Relaxed structures from a DFT study of the coincidence interface of RuAl(110) with Ti(0001)

They can include metastable forms and reference structures, such as a clean host or a free molecule. Learned potentials proposed many of the starting structures, and made any amorphous part.

A slab (Al40Ru40Ti72), relaxed in r2SCAN with the first 18 atoms held:
152
Lattice="8.9482 4.2182 0 -2.9827 12.6547 0 0 0 28.5401" pbc="T T F"
Ti 2.983 1.406 22.54
Ti 0.166 1.64 22.54
Ti 7.457 3.515 22.54
Ti 4.64 3.75 22.54
Ti 1.823 3.984 22.54
Ti -0.994 4.218 22.54
Ti 6.297 6.093 22.54
Ti 3.48 6.327 22.54
Ti 0.663 6.562 22.54
Ti 5.137 8.671 22.54
Ti 2.32 8.905 22.54
Ti -0.497 9.14 22.54
Ti 6.794 11.014 22.54
Ti 3.977 11.249 22.54
Ti 1.16 11.483 22.54
Ti -1.657 11.717 22.54
Ti 5.634 13.592 22.54
Ti 2.817 13.826 22.54
Ru 0.068 0.123 6.913
Al 1.565 2.238 6.945
Al 4.546 2.231 6.945
Ru 3.067 4.35 6.908
Ru 6.043 4.345 6.913
Ru 0.083 4.351 6.902
Al 7.533 6.46 6.946
Ru 0.071 8.56 6.901
Ru 3.056 8.563 6.9
Ru 6.042 8.567 6.899
Ru 0.061 12.773 6.909
Ru 3.046 12.771 6.903
Ru 6.034 12.774 6.9
Al 4.544 14.882 6.947
Al -1.415 6.453 6.958
Al 1.571 6.456 6.957
Al 4.553 6.459 6.951
Al -1.424 10.664 6.953
Al 1.557 10.666 6.957
Al 4.544 10.669 6.958
Ru 0.074 2.237 9.026
Ru 3.055 2.236 9.024
Al 1.579 4.349 8.99
Al 4.559 4.347 9.005
Al 7.53 4.344 9.012
Ru 0.08 6.46 9.042
Ru 3.065 6.459 9.039
Ru 6.044 6.457 9.031
Al -1.421 8.56 8.988
Al 1.563 8.563 8.989
Al 4.549 8.566 8.984
Al 7.54 8.568 8.982
Ru 0.066 10.667 9.041
Ru 3.049 10.667 9.042
Ru 6.038 10.673 9.04
Al -1.43 12.778 9.005
Al 1.55 12.777 8.991
Al 4.537 12.777 8.984
Ru 3.054 14.889 9.025
Ru 6.034 14.887 9.032
Ru 0.066 0.12 11.138
Al 1.568 2.235 11.102
Al 4.543 2.236 11.101
Ru 0.095 4.353 11.091
Ru 3.077 4.355 11.115
Ru 6.048 4.35 11.138
Al -1.414 6.453 11.142
Al 1.579 6.456 11.149
Al 4.56 6.457 11.141
Al 7.538 6.455 11.118
Ru 0.072 8.562 11.113
Ru 3.053 8.563 11.108
Ru 6.047 8.566 11.088
Al -1.431 10.666 11.14
Al 4.541 10.669 11.144
Ru 0.053 12.769 11.115
Ru 3.034 12.773 11.093
Ru 6.027 12.778 11.094
Al 4.538 14.889 11.116
Al 1.55 10.667 11.152
Al 1.622 4.333 13.11
Al -1.465 8.544 13.11
Al 7.589 8.547 13.08
Al 1.563 8.55 13.14
Al 4.585 8.555 13.103
Al 1.508 12.781 13.112
Al 4.486 12.778 13.088
Al 7.529 4.344 13.189
Al 4.578 4.352 13.16
Al -1.451 12.77 13.161
Ru 3.053 2.236 13.307
Ru 0.101 2.255 13.322
Ru 3.025 14.873 13.318
Ru 0.085 6.425 13.448
Ru 3.086 6.472 13.44
Ru 6.077 6.498 13.37
Ru 0.039 10.64 13.449
Ru 6.03 10.653 13.431
Ru 6 14.844 13.37
Ru 3.033 10.676 13.454
Ti 4.492 2.156 15.33
Ti 1.605 2.319 15.343
Ti 7.675 6.706 15.38
Ti 4.394 14.635 15.355
Ti 0.344 4.88 15.491
Ti 4.845 6.923 15.503
Ti 6.524 9.321 15.472
Ti 3.806 9.621 15.529
Ti -1.716 10.189 15.47
Ti 5.553 12.044 15.493
Ti 2.789 12.288 15.49
Ti 0.041 0.036 15.63
Ti 6.079 4.445 15.636
Ti 3.18 4.669 15.575
Ti 2.075 7.184 15.607
Ti -0.659 7.51 15.557
Ti 1.075 9.938 15.574
Ti -0.039 12.498 15.556
Ti 3.016 1.451 17.795
Ti 0.191 1.674 17.82
Ti 1.801 3.972 17.85
Ti 7.94 8.406 17.838
Ti -0.469 9.121 17.838
Ti 4.022 11.25 17.849
Ti 5.674 13.617 17.8
Ti 2.867 13.87 17.784
Ti 4.637 3.733 17.864
Ti 6.333 6.094 17.852
Ti 3.517 6.291 17.893
Ti 0.674 6.515 17.894
Ti 5.146 8.62 17.855
Ti 2.348 8.863 17.868
Ti 6.81 10.986 17.856
Ti 1.245 11.519 17.866
Ti -1.558 11.733 17.862
Ti 4.526 16.159 17.871
Ti 4.436 2.125 20.288
Ti 1.621 2.368 20.291
Ti 8.905 4.246 20.33
Ti 6.082 4.476 20.331
Ti 3.261 4.701 20.33
Ti 0.45 4.939 20.317
Ti 7.751 6.826 20.301
Ti 4.935 7.061 20.322
Ti 2.113 7.293 20.333
Ti -0.704 7.53 20.322
Ti 6.588 9.403 20.303
Ti 3.771 9.642 20.303
Ti 0.947 9.878 20.309
Ti -1.873 10.11 20.302
Ti 5.434 11.984 20.314
Ti 2.619 12.218 20.319
Ti -0.205 12.451 20.327
Ti 4.261 14.552 20.293

A slab (Al40Ru40Ti72), relaxed in r2SCAN with the first 18 atoms held:
152
Lattice="8.9482 4.2182 0 -2.9827 12.6547 0 0 0 28.5401" pbc="T T F"
Ti 2.983 1.406 22.54
Ti 0.166 1.64 22.54
Ti 7.457 3.515 22.54
Ti 4.64 3.75 22.54
Ti 1.823 3.984 22.54
Ti -0.994 4.218 22.54
Ti 6.297 6.093 22.54
Ti 3.48 6.327 22.54
Ti 0.663 6.562 22.54
Ti 5.137 8.671 22.54
Ti 2.32 8.905 22.54
Ti -0.497 9.14 22.54
Ti 6.794 11.014 22.54
Ti 3.977 11.249 22.54
Ti 1.16 11.483 22.54
Ti -1.657 11.717 22.54
Ti 5.634 13.592 22.54
Ti 2.817 13.826 22.54
Al 1.304 1.862 6.949
Ru -0.192 3.966 6.898
Ru 2.796 3.97 6.899
Ru 5.785 3.971 6.904
Ru -0.2 8.174 6.901
Ru 2.788 8.177 6.899
Ru 5.772 8.181 6.901
Al -1.686 10.285 6.945
Al 1.295 10.283 6.949
Ru -0.192 12.4 6.913
Ru 2.782 12.395 6.912
Ru 5.761 12.391 6.906
Al 1.301 14.515 6.945
Al 4.282 14.51 6.944
Ru 5.783 16.622 6.91
Al 1.298 6.072 6.957
Al 4.287 6.074 6.958
Al 7.271 6.077 6.954
Al 4.275 10.285 6.955
Al 7.258 10.288 6.957
Ru -0.185 1.859 9.036
Ru 2.793 1.858 9.028
Al 1.303 3.969 8.982
Al 4.295 3.97 8.982
Al 7.279 3.969 8.995
Ru -0.197 6.071 9.041
Ru 2.793 6.077 9.04
Ru 5.782 6.081 9.042
Al -1.697 8.178 8.986
Al 1.293 8.179 8.984
Al 4.279 8.181 8.989
Al 7.265 8.184 8.987
Ru -0.195 10.29 9.027
Ru 2.785 10.288 9.035
Ru 5.765 10.286 9.042
Al -1.675 12.402 9.009
Al 1.294 12.4 9.011
Al 4.269 12.397 8.999
Ru 2.791 14.511 9.024
Ru 5.772 14.51 9.023
Al 1.309 1.859 11.133
Ru -0.193 3.966 11.1
Ru 2.805 3.969 11.083
Ru 5.797 3.974 11.099
Al 1.297 6.072 11.141
Al 4.292 6.074 11.144
Al 7.28 6.077 11.149
Ru -0.212 8.177 11.088
Ru 2.785 8.18 11.102
Ru 5.772 8.183 11.114
Al -1.691 10.293 11.104
Al 1.289 10.288 11.126
Al 4.268 10.286 11.148
Ru -0.189 12.402 11.142
Ru 2.777 12.391 11.13
Ru 5.751 12.39 11.105
Al 1.307 14.509 11.109
Al 4.282 14.51 11.099
Ru 5.791 16.629 11.125
Al 7.253 10.288 11.15
Al 4.341 3.946 13.086
Al 1.352 3.956 13.085
Al 7.317 3.962 13.129
Al -1.741 8.187 13.097
Al 1.238 8.171 13.09
Al 4.255 8.165 13.128
Al 7.276 8.173 13.133
Al 4.236 12.394 13.14
Al -1.666 12.412 13.178
Al 1.289 12.391 13.184
Ru 2.829 1.89 13.345
Ru -0.229 10.264 13.33
Ru 2.808 14.521 13.314
Ru 5.759 14.505 13.308
Ru -0.157 1.898 13.416
Ru 2.793 6.047 13.432
Ru -0.213 6.07 13.44
Ru 2.754 10.239 13.402
Ru 5.79 6.053 13.456
Ru 5.745 10.286 13.464
Ti -1.773 10.149 15.332
Ti 4.286 14.531 15.334
Ti 1.531 2.23 15.439
Ti 1.101 9.957 15.382
Ti 1.402 14.696 15.361
Ti 5.979 4.421 15.516
Ti 3.187 4.635 15.47
Ti 0.451 4.89 15.496
Ti 2.218 7.34 15.507
Ti -0.538 7.599 15.484
Ti 3.917 9.715 15.53
Ti 5.615 12.039 15.52
Ti 8.844 4.2 15.608
Ti 7.689 6.7 15.585
Ti 4.943 6.993 15.592
Ti 6.689 9.446 15.572
Ti 2.735 12.239 15.608
Ti -0.179 12.425 15.641
Ti 3.018 1.422 17.837
Ti 4.625 3.731 17.842
Ti 1.825 3.935 17.843
Ti 0.701 6.545 17.843
Ti 2.355 8.912 17.813
Ti -0.443 9.179 17.785
Ti 5.679 13.636 17.787
Ti 2.845 13.866 17.811
Ti 0.21 1.615 17.877
Ti -0.967 4.171 17.869
Ti 6.323 6.044 17.901
Ti 3.491 6.291 17.872
Ti 5.171 8.639 17.853
Ti 6.865 11.04 17.862
Ti 4.083 11.279 17.864
Ti 1.238 11.478 17.866
Ti -1.639 11.7 17.87
Ti 4.458 16.156 17.855
Ti 4.438 2.138 20.296
Ti 1.622 2.373 20.312
Ti 8.896 4.235 20.333
Ti 6.082 4.466 20.323
Ti 3.272 4.712 20.307
Ti 0.459 4.954 20.302
Ti 7.751 6.825 20.332
Ti 4.93 7.059 20.328
Ti 2.118 7.297 20.315
Ti -0.693 7.53 20.316
Ti 6.585 9.408 20.308
Ti 3.763 9.643 20.306
Ti 0.946 9.87 20.295
Ti -1.863 10.092 20.29
Ti 5.433 11.983 20.324
Ti 2.61 12.215 20.33
Ti -0.211 12.446 20.33
Ti 4.274 14.549 20.288

A slab (Al40Ru40Ti72), relaxed in r2SCAN with the first 18 atoms held:
152
Lattice="8.9482 4.2182 0 -2.9827 12.6547 0 0 0 28.5401" pbc="T T F"
Ti 2.983 1.406 22.54
Ti 0.166 1.64 22.54
Ti 7.457 3.515 22.54
Ti 4.64 3.75 22.54
Ti 1.823 3.984 22.54
Ti -0.994 4.218 22.54
Ti 6.297 6.093 22.54
Ti 3.48 6.327 22.54
Ti 0.663 6.562 22.54
Ti 5.137 8.671 22.54
Ti 2.32 8.905 22.54
Ti -0.497 9.14 22.54
Ti 6.794 11.014 22.54
Ti 3.977 11.249 22.54
Ti 1.16 11.483 22.54
Ti -1.657 11.717 22.54
Ti 5.634 13.592 22.54
Ti 2.817 13.826 22.54
Ru 0.121 0.208 6.911
Al 1.621 2.322 6.944
Al 4.601 2.315 6.945
Ru 0.141 4.438 6.903
Ru 3.122 4.435 6.91
Ru 6.096 4.43 6.913
Al 4.608 6.547 6.949
Al 7.588 6.546 6.945
Ru 0.128 8.648 6.901
Ru 3.113 8.652 6.898
Ru 6.101 8.655 6.899
Ru 0.117 12.858 6.906
Ru 3.104 12.859 6.9
Ru 6.092 12.862 6.899
Al 4.599 14.968 6.948
Al -1.357 6.541 6.957
Al 1.627 6.544 6.954
Al -1.369 10.752 6.954
Al 1.614 10.755 6.957
Al 4.602 10.757 6.957
Ru 0.13 2.323 9.024
Ru 3.111 2.323 9.023
Al 1.635 4.436 8.995
Al 4.612 4.433 9.009
Al 7.581 4.43 9.011
Ru 0.139 6.548 9.041
Ru 3.12 6.545 9.035
Ru 6.098 6.543 9.028
Al -1.365 8.648 8.988
Al 1.621 8.651 8.987
Al 4.607 8.654 8.982
Al 7.6 8.655 8.982
Ru 0.121 10.753 9.042
Ru 3.107 10.756 9.04
Ru 6.098 10.762 9.04
Al -1.375 12.864 8.999
Al 1.607 12.863 8.985
Al 4.598 12.864 8.984
Ru 3.11 14.976 9.027
Ru 6.089 14.974 9.035
Ru 0.116 0.204 11.13
Al 1.621 2.323 11.099
Al 4.596 2.324 11.103
Ru 0.153 4.441 11.099
Ru 3.13 4.442 11.125
Ru 6.098 4.433 11.141
Al -1.352 6.541 11.144
Al 1.636 6.544 11.149
Al 4.614 6.544 11.132
Al 7.594 6.54 11.109
Ru 0.128 8.65 11.114
Ru 3.111 8.651 11.1
Ru 6.11 8.654 11.083
Al -1.376 10.753 11.147
Al 1.61 10.755 11.15
Al 4.601 10.757 11.141
Ru 0.107 12.857 11.105
Ru 3.093 12.862 11.088
Ru 6.089 12.866 11.102
Al 4.594 14.974 11.125
Al 1.673 4.429 13.129
Al -1.389 8.632 13.128
Al 1.632 8.64 13.132
Al 4.656 8.641 13.084
Al 7.646 8.631 13.086
Al -1.408 12.861 13.14
Al 1.564 12.872 13.096
Al 4.542 12.856 13.09
Al 4.621 4.442 13.178
Al 7.576 4.422 13.184
Ru 0.147 2.333 13.314
Ru 3.098 2.317 13.308
Ru 6.134 6.576 13.345
Ru 3.076 14.95 13.329
Ru 3.148 6.583 13.415
Ru 6.098 10.733 13.432
Ru 3.092 10.755 13.44
Ru 6.059 14.924 13.402
Ru 0.147 6.52 13.455
Ru 0.101 10.753 13.464
Ti 4.514 2.179 15.332
Ti 1.625 2.342 15.335
Ti 7.689 6.726 15.361
Ti 4.835 6.915 15.438
Ti 4.405 14.642 15.382
Ti 0.335 4.887 15.517
Ti 6.491 9.32 15.47
Ti 3.756 9.576 15.496
Ti -1.727 10.182 15.53
Ti 5.522 12.025 15.507
Ti 2.766 12.283 15.485
Ti -0.029 12.505 15.52
Ti 0.073 0.051 15.608
Ti 6.108 4.455 15.642
Ti 3.201 4.666 15.608
Ti 2.045 7.167 15.584
Ti -0.701 7.46 15.591
Ti 1.044 9.913 15.571
Ti 3.02 1.448 17.787
Ti 0.185 1.678 17.811
Ti 6.323 6.107 17.837
Ti 7.931 8.416 17.842
Ti 5.131 8.62 17.843
Ti 4.007 11.23 17.843
Ti 5.66 13.597 17.813
Ti 2.863 13.865 17.785
Ti 4.65 3.73 17.87
Ti 1.798 3.968 17.855
Ti 3.515 6.3 17.877
Ti 0.68 6.511 17.901
Ti 2.339 8.857 17.869
Ti -0.471 9.106 17.854
Ti 6.797 10.976 17.872
Ti 1.222 11.506 17.862
Ti -1.56 11.746 17.865
Ti 4.545 16.163 17.867
Ti 4.431 2.124 20.29
Ti 1.62 2.362 20.288
Ti 8.905 4.246 20.33
Ti 6.084 4.477 20.33
Ti 3.26 4.703 20.333
Ti 0.446 4.934 20.323
Ti 7.749 6.824 20.296
Ti 4.933 7.059 20.312
Ti 2.115 7.293 20.332
Ti -0.706 7.527 20.328
Ti 6.584 9.398 20.307
Ti 3.771 9.64 20.302
Ti 0.949 9.876 20.307
Ti -1.873 10.111 20.306
Ti 5.429 11.983 20.315
Ti 2.619 12.216 20.316
Ti -0.203 12.451 20.324
Ti 4.258 14.556 20.295

A periodic cell (Al60Ru60Ti72), relaxed in r2SCAN with the first 38 atoms held:
192
Lattice="8.9482 4.2182 0 -2.9827 12.6547 0 -0.1492 -0.9537 22.2344" pbc="T T T"
Ru 6.006 8.504 0.939
Ru 5.966 12.736 0.949
Ru 0.056 4.338 0.977
Ru 0.013 8.538 0.973
Ru 3.015 8.518 0.975
Ru 2.964 12.681 0.998
Ru 0.01 0.068 1.085
Ru 3.043 4.322 1.054
Ru 6.008 4.298 1.085
Ru -0.017 12.701 1.063
Al 1.53 2.195 1.224
Al 4.487 2.175 1.215
Al -1.456 6.414 1.267
Al 1.573 6.412 1.312
Al 4.556 6.394 1.312
Al 7.528 6.404 1.271
Al -1.531 10.636 1.305
Al 1.453 10.631 1.323
Al 4.473 10.626 1.279
Al 4.451 14.834 1.255
Ti 2.856 1.254 20.993
Ti -0.05 1.439 21.037
Ti 6.72 10.925 21.037
Ti 2.778 13.701 21.004
Ti -1.22 3.969 21.081
Ti 6.041 5.853 21.12
Ti 0.498 6.358 21.13
Ti 4.975 8.47 21.076
Ti 3.974 11.203 21.072
Ti 5.659 13.474 21.084
Ti 1.592 3.727 21.221
Ti 3.259 6.085 21.159
Ti 2.273 8.807 21.157
Ti -0.477 9.043 21.159
Ti 1.17 11.446 21.224
Ti 7.348 3.346 21.299
Ti 4.458 3.516 21.289
Ti -1.696 11.624 21.283
Al -1.484 8.507 3.249
Al 4.506 8.514 3.246
Al 7.493 8.517 3.243
Al 4.481 12.723 3.246
Ru 0.037 2.193 3.275
Ru 3.005 2.183 3.259
Al 1.524 4.297 3.264
Al 4.505 4.29 3.288
Al 7.478 4.291 3.296
Ru 0.025 6.403 3.294
Ru 3.023 6.404 3.315
Ru 6.011 6.409 3.302
Al 1.511 8.511 3.255
Ru -0.001 10.615 3.317
Ru 3 10.617 3.306
Ru 5.988 10.618 3.286
Al -1.48 12.73 3.29
Al 1.502 12.725 3.267
Ru 2.989 14.827 3.269
Ru 5.961 14.828 3.295
Ru 0.017 0.072 5.384
Al 1.519 2.183 5.4
Al 4.491 2.181 5.399
Ru 0.03 4.296 5.368
Ru 3.009 4.294 5.38
Ru 5.988 4.291 5.386
Al -1.467 6.401 5.42
Al 1.516 6.404 5.423
Al 4.508 6.405 5.424
Al 7.491 6.404 5.413
Ru 0.016 8.507 5.366
Ru 3.007 8.512 5.365
Ru 5.995 8.516 5.363
Al -1.485 10.614 5.426
Al 1.505 10.615 5.428
Al 4.496 10.617 5.423
Ru 0.016 12.724 5.378
Ru 2.998 12.723 5.37
Ru 5.979 12.723 5.365
Al 4.483 14.833 5.412
Ru 0.026 2.184 7.509
Ru 3.004 2.183 7.507
Al 1.526 4.295 7.478
Al 4.502 4.293 7.492
Al 7.473 4.291 7.494
Ru 0.029 6.406 7.527
Ru 3.01 6.406 7.523
Ru 5.993 6.405 7.516
Al -1.473 8.508 7.472
Al 1.512 8.511 7.47
Al 4.501 8.513 7.465
Al 7.494 8.514 7.465
Ru 0.013 10.613 7.53
Ru 3 10.616 7.528
Ru 5.991 10.62 7.526
Al -1.482 12.725 7.481
Al 1.5 12.724 7.469
Al 4.491 12.725 7.469
Ru 3 14.836 7.511
Ru 5.979 14.833 7.522
Ru 0.009 0.063 9.621
Al 1.515 2.183 9.596
Al 4.487 2.184 9.602
Ru 0.048 4.3 9.593
Ru 3.022 4.302 9.62
Ru 5.989 4.293 9.635
Al -1.457 6.402 9.642
Al 1.528 6.406 9.648
Al 4.506 6.404 9.629
Al 7.49 6.399 9.605
Ru 0.021 8.51 9.607
Ru 3.006 8.512 9.591
Ru 6.007 8.513 9.574
Al -1.484 10.612 9.647
Al 1.501 10.614 9.649
Al 4.495 10.617 9.638
Ru -0.002 12.719 9.595
Ru 2.983 12.724 9.578
Ru 5.981 12.725 9.594
Al 4.484 14.833 9.624
Al 1.564 4.292 11.63
Al -1.493 8.494 11.617
Al 1.528 8.502 11.622
Al 4.553 8.5 11.572
Al 7.54 8.491 11.58
Al -1.515 12.722 11.63
Al 1.453 12.735 11.585
Al 4.433 12.72 11.577
Al 4.51 4.301 11.674
Al 7.468 4.281 11.674
Ru 0.039 2.191 11.809
Ru 2.989 2.179 11.806
Ru 6.027 6.432 11.837
Ru 2.967 14.811 11.83
Ru 0.039 6.383 11.942
Ru 3.043 6.445 11.906
Ru 2.991 10.615 11.923
Ru 5.992 10.592 11.915
Ru 5.952 14.787 11.899
Ru -0.001 10.617 11.956
Ti 4.401 2.035 13.833
Ti 1.51 2.201 13.828
Ti 7.573 6.578 13.849
Ti 4.715 6.765 13.924
Ti 4.293 14.488 13.886
Ti 0.224 4.737 14.027
Ti 6.372 9.168 13.962
Ti 3.631 9.416 13.979
Ti -1.835 10.031 14.023
Ti 5.401 11.869 13.986
Ti 2.638 12.132 13.969
Ti -0.153 12.358 14.02
Ti -0.041 -0.106 14.104
Ti 5.999 4.298 14.135
Ti 3.095 4.512 14.117
Ti 1.923 7.016 14.073
Ti -0.817 7.304 14.077
Ti 0.93 9.761 14.063
Ti 2.889 1.305 16.26
Ti 0.052 1.528 16.281
Ti -1.143 4.042 16.334
Ti 6.18 5.951 16.315
Ti 5.007 8.469 16.338
Ti -0.586 8.966 16.346
Ti 6.677 10.827 16.34
Ti 3.883 11.086 16.305
Ti 5.553 13.463 16.286
Ti 2.743 13.72 16.254
Ti 7.393 3.376 16.391
Ti 4.531 3.598 16.397
Ti 1.678 3.817 16.37
Ti 3.371 6.153 16.371
Ti 0.554 6.362 16.396
Ti 2.213 8.707 16.376
Ti 1.096 11.358 16.361
Ti -1.695 11.594 16.384
Ti 4.335 1.961 18.729
Ti 1.471 2.183 18.74
Ti 7.586 6.617 18.742
Ti 5.333 11.852 18.728
Ti -0.13 -0.188 18.85
Ti 0.338 4.762 18.832
Ti 4.799 6.864 18.776
Ti 2.009 7.134 18.823
Ti -0.786 7.392 18.775
Ti 6.475 9.255 18.771
Ti 3.68 9.511 18.754
Ti 0.886 9.743 18.793
Ti -1.916 9.952 18.787
Ti 2.519 12.057 18.766
Ti -0.29 12.258 18.82
Ti 4.206 14.396 18.751
Ti 5.978 4.257 18.868
Ti 3.146 4.496 18.872

A slab (Al60Ru60Ti72), relaxed in r2SCAN with the first 38 atoms held:
192
Lattice="8.9482 4.2182 0 -2.9827 12.6547 0 0 0 33.3606" pbc="T T F"
Ti -0.05 1.439 13.708
Ti 4.975 8.47 13.747
Ti 6.72 10.925 13.707
Ti 3.974 11.203 13.743
Ti 2.778 13.701 13.674
Ti -0.126 13.909 13.664
Ti 6.041 5.853 13.79
Ti 3.259 6.085 13.83
Ti 0.498 6.358 13.801
Ti 7.728 8.187 13.752
Ti 2.273 8.807 13.828
Ti -0.477 9.043 13.829
Ti 5.659 13.474 13.755
Ti 1.592 3.727 13.891
Ti 1.17 11.446 13.895
Ti 4.458 3.516 13.96
Ti -1.696 11.624 13.954
Ti 4.366 16.001 13.97
Ru 5.856 7.551 15.844
Ru -0.094 3.385 15.883
Ru -0.136 7.584 15.879
Ru 2.866 7.565 15.88
Ru 2.815 11.728 15.903
Ru 5.816 11.782 15.854
Ru 5.859 3.344 15.99
Ru 2.894 3.369 15.96
Ru -0.166 11.747 15.968
Ru 5.826 15.987 15.991
Al 1.38 1.241 16.129
Al 1.355 13.876 16.12
Al 4.407 5.44 16.218
Al 1.424 5.458 16.217
Al 7.379 5.45 16.176
Al -1.681 9.682 16.21
Al 1.304 9.677 16.228
Al 4.324 9.673 16.184
Al 7.343 9.679 16.172
Al 4.301 13.88 16.16
Ti 1.565 2.231 6.479
Ti 2.054 7.137 6.629
Ti -1.913 9.952 6.559
Ti 2.529 12.035 6.6
Ti 6.018 4.284 6.697
Ti 7.692 6.685 6.663
Ti -0.795 7.393 6.711
Ti 6.514 9.216 6.724
Ti 3.684 9.445 6.687
Ti 4.22 14.423 6.703
Ti 3.189 4.51 6.772
Ti -0.309 12.292 6.797
Ti 0.376 4.728 6.911
Ti 4.826 6.893 6.9
Ti 0.894 9.71 6.903
Ti 5.339 11.84 6.875
Ti 1.357 14.642 6.913
Ti 5.838 16.71 6.909
Ti 0.124 1.56 8.917
Ti 2.819 13.606 8.942
Ti 1.797 3.742 9.013
Ti 6.285 5.886 8.954
Ti 3.295 6.125 9.014
Ti 0.592 6.465 8.959
Ti 7.799 8.23 9.035
Ti 5.062 8.581 9.013
Ti 2.291 8.674 9.01
Ti -0.642 8.973 8.989
Ti 6.763 10.806 8.98
Ti 3.812 11.047 8.957
Ti 1.111 11.411 9.008
Ti -1.702 11.49 9.028
Ti 5.601 13.529 8.955
Ti -0.173 13.897 8.99
Ti 4.59 3.688 9.054
Ti 4.312 15.989 9.064
Ti 1.445 2.2 11.424
Ti 7.573 6.603 11.434
Ti 4.798 6.87 11.433
Ti -0.784 7.39 11.43
Ti 3.67 9.512 11.443
Ti 5.323 11.854 11.385
Ti 2.497 12.061 11.437
Ti 4.205 14.395 11.442
Ti 1.355 14.637 11.408
Ti 5.963 4.272 11.536
Ti 3.144 4.499 11.537
Ti 0.352 4.789 11.485
Ti 2 7.144 11.471
Ti 6.472 9.269 11.46
Ti 0.887 9.752 11.463
Ti -1.923 9.944 11.452
Ti -0.31 12.25 11.497
Ti 5.828 16.689 11.5
Ru -0.113 1.239 18.179
Al 1.373 3.342 18.173
Al 4.355 3.336 18.196
Ru -0.125 5.447 18.196
Ru 2.873 5.449 18.217
Ru 5.861 5.454 18.205
Al -1.633 7.554 18.16
Al 1.362 7.557 18.167
Al 4.356 7.56 18.158
Al 7.341 7.562 18.154
Ru -0.148 9.663 18.22
Ru 2.852 9.665 18.207
Ru 5.838 9.665 18.187
Al -1.627 11.776 18.199
Al 1.355 11.772 18.177
Al 4.332 11.77 18.157
Ru -0.127 13.885 18.163
Ru 2.841 13.875 18.172
Ru 5.814 13.876 18.198
Al 4.347 15.992 18.205
Al 1.37 1.229 20.301
Ru -0.124 3.34 20.286
Ru 2.856 3.338 20.294
Ru 5.839 3.337 20.299
Al 1.364 5.45 20.317
Al 4.358 5.45 20.322
Al 7.341 5.449 20.313
Ru -0.133 7.554 20.283
Ru 2.858 7.556 20.283
Ru 5.844 7.559 20.28
Al -1.633 9.662 20.321
Al 1.36 9.661 20.322
Al 4.348 9.663 20.315
Al 7.329 9.667 20.312
Ru -0.128 11.773 20.296
Ru 2.851 11.772 20.289
Ru 5.83 11.771 20.283
Al 1.359 13.883 20.299
Al 4.334 13.881 20.31
Ru 5.837 15.992 20.299
Ru -0.124 1.231 22.419
Al 1.363 3.34 22.398
Al 4.346 3.339 22.402
Ru -0.128 5.449 22.422
Ru 2.856 5.45 22.423
Ru 5.842 5.449 22.422
Al -1.623 7.557 22.394
Al 1.363 7.557 22.393
Al 4.35 7.557 22.393
Al 7.331 7.557 22.395
Ru -0.13 9.664 22.424
Ru 2.855 9.665 22.423
Ru 5.838 9.666 22.422
Al -1.619 11.774 22.402
Al 1.364 11.774 22.4
Al 4.345 11.774 22.397
Ru -0.128 13.884 22.417
Ru 2.851 13.883 22.419
Ru 5.833 13.882 22.422
Al 4.346 15.993 22.403
Al 1.364 1.23 24.52
Ru -0.127 3.341 24.501
Ru 2.855 3.34 24.501
Ru 5.838 3.34 24.503
Al 1.364 5.45 24.523
Al 4.348 5.449 24.523
Al 7.331 5.449 24.521
Ru -0.129 7.557 24.497
Ru 2.856 7.558 24.497
Ru 5.839 7.558 24.499
Al -1.622 9.665 24.523
Al 1.363 9.665 24.524
Al 4.347 9.666 24.523
Al 7.329 9.667 24.523
Ru -0.128 11.775 24.501
Ru 2.854 11.774 24.501
Ru 5.836 11.774 24.5
Al 1.363 13.885 24.521
Al 4.344 13.884 24.522
Ru 5.838 15.994 24.503
Ru -0.127 1.23 26.613
Al 1.364 3.339 26.589
Al 4.346 3.339 26.59
Ru -0.128 5.448 26.614
Ru 2.855 5.448 26.614
Ru 5.839 5.448 26.614
Al -1.62 7.557 26.587
Al 1.364 7.557 26.586
Al 4.347 7.557 26.586
Al 7.33 7.557 26.588
Ru -0.129 9.665 26.614
Ru 2.855 9.665 26.614
Ru 5.838 9.666 26.615
Al -1.619 11.774 26.591
Al 1.363 11.774 26.59
Al 4.346 11.775 26.589
Ru -0.128 13.884 26.612
Ru 2.854 13.883 26.613
Ru 5.836 13.884 26.614
Al 4.346 15.993 26.591
